Relaxed structures: amorphous Si69Ca31 oxynitride with 35% N

A learned potential made each cell by melting and quenching, and DFT then relaxed it at 0 K.

A cell of the glass, with its volume free (Ca13N20O37Si27), relaxed in r2SCAN+rVV10:
97
Lattice="10.7566 0 0 0 10.7566 0 0 0 10.7566" pbc="T T T"
O 9.104 9.102 0.209
N 3.551 10.136 0.184
Si 9.132 10.736 0.178
Si 6.314 7.398 0.261
O 2.442 1.914 0.689
O 4.825 6.749 0.714
Si 2.045 9.302 0.704
N 6.076 0.576 0.835
Si 3.104 6.587 0.818
Ca 4.22 3.738 0.942
Si 5.08 9.889 0.949
O 10.016 6.714 1.107
Si 8.956 7.923 1.424
Ca 8.478 4.896 1.473
N 7.399 7.292 1.521
N 2.321 7.894 1.586
O 8.748 0.462 1.655
O 1.494 10.483 1.838
O 2.95 5.328 1.862
Si 7.255 0.955 2.041
Si 1.442 1.421 1.978
N 0.055 2.263 2.186
O 7.33 2.587 2.201
O 6.138 4.753 2.228
N 4.93 9.224 2.483
Ca 0.914 5.921 2.853
Ca 5.617 6.808 2.946
O 9.368 8.598 2.866
O 4.863 2.738 3.142
O 2.412 1.764 3.239
Si 6.361 3.497 3.21
N 6.862 0.21 3.497
O 9.729 4.423 3.463
Si 10.149 2.822 3.599
Ca 2.712 9.046 3.608
Si 5.425 10.152 3.778
Si 3.745 1.956 4.087
O 4.216 0.401 4.228
N 8.899 1.86 4.413
Si 8.975 8.492 4.449
O 7.517 7.605 4.551
Si 7.951 0.475 4.792
N 6.903 3.857 4.761
N 1.918 6.715 4.937
O 0.43 2.769 4.962
O 5.515 9.239 5.124
O 5.248 6.624 5.19
O 1.321 9.427 5.316
N 8.829 9.928 5.31
O 3.532 2.808 5.415
N 9.999 7.55 5.374
Si 7.931 2.763 5.577
Si 6.218 7.845 5.59
Si 0.857 7.918 5.655
Ca 0.102 0.455 5.818
Ca 4.92 4.553 5.845
Ca 8.777 5.623 5.761
N 7.07 1.284 6.067
Si 10.712 3.375 6.425
Si 1.743 5.954 6.449
O 0.477 4.917 6.481
N 9.034 3.416 6.701
O 4.303 0.447 6.976
Si 5.747 1.135 7.114
N 6.651 7.978 7.195
O 1.204 7.336 7.254
O 5.439 2.762 7.43
O 2.914 5.205 7.351
O 0.655 2.44 7.539
Ca 8.93 8.755 7.47
Ca 2.991 2.345 7.586
N 6.798 5.061 7.886
O 10.617 10.326 7.901
O 9.245 6.51 8.159
Si 6.175 6.715 8.182
O 4.549 6.907 8.371
Ca 4.553 9.379 8.375
O 6.218 0.353 8.521
Si 5.865 3.789 8.674
Si 3.541 5.649 8.898
Ca 9.386 2.5 8.996
Si 8.184 5.625 8.993
O 2.106 0.729 9.105
Si 0.721 10.5 9.248
N 4.461 4.337 9.356
O 6.755 2.791 9.655
N 7.027 6.738 9.665
Ca 0.362 7 9.669
O 4.523 1.629 9.847
O 8.077 0.748 9.95
O 8.875 4.536 9.946
Si 6.369 1.18 9.963
N 2.483 6.199 10.036
N 1.163 9.131 10.052
O 10.501 0.638 10.295
Si 3.178 0.921 10.363
O 5.809 8.912 10.552

A cell of the glass, with its volume free (Ca12N20O36Si27), relaxed in r2SCAN+rVV10:
95
Lattice="10.7388 0 0 0 10.7388 0 0 0 10.7388" pbc="T T T"
N 8.115 6.107 0.237
O 4.645 3.943 0.411
N 9.952 3.909 0.41
O 8.321 10.333 0.516
Si 7.808 1.144 0.598
Ca 5.074 9.565 0.669
Si 3.119 4.503 0.769
Si 10.421 2.341 1.006
N 3.106 6.189 1.035
N 6.207 1.318 1.103
Si 8.522 4.73 1.084
N 10.58 7.232 1.135
Si 1.091 8.49 1.094
Ca 5.942 6.174 1.166
Si 5.743 3.039 1.308
O 0.479 9.924 1.429
N 7.138 3.901 1.531
O 8.968 1.751 1.618
O 5.746 8.079 2.152
O 0.735 2.339 2.252
O 2.928 4.181 2.38
O 1.99 8.106 2.478
O 9.221 5.195 2.585
Si 2.406 6.505 2.584
Si 10.272 6.468 2.641
N 4.886 2.593 2.742
O 4.549 10.619 2.723
Si 5.632 1.048 2.769
O 0.992 5.75 3.02
Ca 9.85 9.721 3.471
Ca 8.299 2.899 3.563
Si 3.712 3.426 3.605
Si 6.091 7.882 3.703
O 6.9 1.013 3.77
Ca 2.693 10.007 3.777
Si 0.888 2.039 3.914
O 3.296 6.445 3.923
O 9.929 7.437 3.867
O 0.843 0.447 4.092
O 7.395 8.782 4.081
N 6.299 6.279 4.185
N 2.414 2.764 4.57
O 10.376 2.814 4.596
O 4.813 8.476 4.623
N 4.515 4.063 5.029
Si 3.59 7.513 5.129
O 7.352 3.999 5.166
Ca 0.401 4.853 5.167
Si 5.982 5.004 5.178
Ca 8.356 7.344 5.508
O 2.456 8.584 5.478
Ca 7.028 10.394 5.505
O 9.279 9.896 5.885
Si 3.438 3.127 6.036
O 3.854 6.55 6.433
O 4.022 1.706 6.605
Si 7.897 4.378 6.74
N 9.253 5.379 6.685
O 6.431 5.311 6.832
N 1.147 6.244 6.888
O 6.273 8.709 7.138
Si 9.932 9.518 7.314
N 2.854 4.05 7.379
Si 2.654 5.8 7.439
O 9.793 7.877 7.387
O 6.711 0.521 7.612
N 7.897 2.993 7.641
Si 10.371 6.301 7.62
Ca 2.369 8.728 7.719
O 0.612 10.106 7.803
Si 4.04 1.245 8.231
Ca 5.476 6.818 8.248
Si 5.887 9.895 8.154
Ca 9.846 1.769 8.351
Si 6.867 1.98 8.428
N 4.292 10.307 8.44
O 0.464 3.553 8.549
O 8.961 10.28 8.482
O 5.311 2.203 8.835
Si 2.131 3.261 8.789
N 2.604 1.699 8.941
N 3.172 6.478 8.855
N 10.443 6.01 9.347
O 6.676 9.5 9.577
O 7.813 1.666 9.79
Si 8.29 9.602 9.805
Si 0.272 4.508 9.938
O 9.153 8.296 9.889
Ca 1.486 0.009 10.058
N 1.96 4.114 10.326
Si 3.26 7.223 10.339
O 10.715 1.492 10.434
O 4.878 7.579 10.361
Si 9.522 6.88 10.538
N 2.203 8.551 10.535

A cell of the glass, with its volume free (Ca13N20O37Si27), relaxed in r2SCAN+rVV10:
97
Lattice="10.7454 0 0 0 10.7454 0 0 0 10.7454" pbc="T T T"
Si 10.098 1.932 0.196
O 3.459 7.628 0.211
O 4.265 1.412 0.412
O 6.963 2.538 0.382
N 9.386 3.464 0.429
O 2.308 10.551 0.602
O 9.906 6.305 0.719
Ca 1.202 7.428 0.664
O 4.079 4.102 0.845
Si 10.399 4.797 0.831
Si 0.798 10.336 1.008
Ca 2.364 2.435 1.131
Ca 4.514 9.843 1.115
O 7.313 5.145 1.216
Si 7.854 3.666 1.256
N 10.614 1.002 1.514
O 8.792 9.73 1.575
Ca 4.172 6.069 1.988
Ca 8.006 7.086 2.056
Ca 5.686 2.018 2.273
O 0.085 4.454 2.401
O 6.415 10.679 2.397
O 0.465 9.59 2.486
Si 9.804 10.593 2.631
O 7.832 3.001 2.708
N 1.969 6.521 2.695
O 5.887 7.147 2.996
O 2.504 3.934 3.135
O 4.116 9.065 3.119
O 2.991 1.428 3.247
Si 1.344 5.138 3.279
Si 5.27 8.293 3.939
Si 7.048 10.744 3.904
N 8.852 0.141 3.994
Ca 2.163 8.367 4.001
O 0.455 1.143 4.117
Si 3.268 2.877 4.106
O 4.818 3.341 4.114
O 9.131 6.86 4.061
Ca 9.047 4.266 4.195
Si 2.006 0.972 4.671
N 6.341 1.297 4.701
N 6.504 9.249 4.696
O 0.729 4.887 4.821
Si 6.159 2.891 5.11
Si 9.872 1.035 5.157
N 6.978 4.352 5.184
O 4.317 7.698 5.228
O 0.176 8.639 5.164
Si 9.69 7.573 5.364
N 2.288 10.274 5.45
N 2.606 2.331 5.52
O 9.352 2.505 5.55
O 6.702 6.976 6.227
Si 7.038 8.595 6.219
Ca 4.725 0.106 6.264
Si 6.387 5.412 6.298
O 8.685 8.461 6.331
Si 0.83 9.795 6.259
Si 0.851 5.476 6.36
N 2.155 6.597 6.408
O 4.688 5.379 6.477
O 10.219 6.431 6.48
Si 3.855 6.793 6.511
N 10.494 0.328 6.578
O 5.631 2.678 6.751
Ca 3.318 3.276 7.375
N 6.302 9.48 7.401
N 0.902 4.329 7.634
Ca 10.098 2.489 7.655
N 1.153 8.978 7.696
O 6.863 4.859 7.801
Si 1.987 7.559 7.927
Si 6.403 3.342 8.057
N 3.746 7.552 8.086
O 3.641 1.058 8.476
Ca 9.863 7.928 8.535
O 7.741 2.486 8.564
Ca 1.622 0.041 9.014
Si 6.58 9.562 9.032
Si 1.415 5.051 9.112
N 1.164 6.703 9.125
N 5.182 3.158 9.232
O 3.014 4.577 9.207
N 6.175 0.482 9.561
Si 4.719 1.465 9.619
N 8.088 9.095 9.627
Si 4.42 7.429 9.667
O 0.475 1.898 9.791
Si 7.386 1.575 9.907
O 5.122 5.94 9.895
O 5.476 8.667 9.916
Si 4.423 4.471 10.077
O 8.833 0.88 10.345
N 10.737 9.537 10.483
O 0.989 4.512 10.644
Si 9.087 9.814 10.692
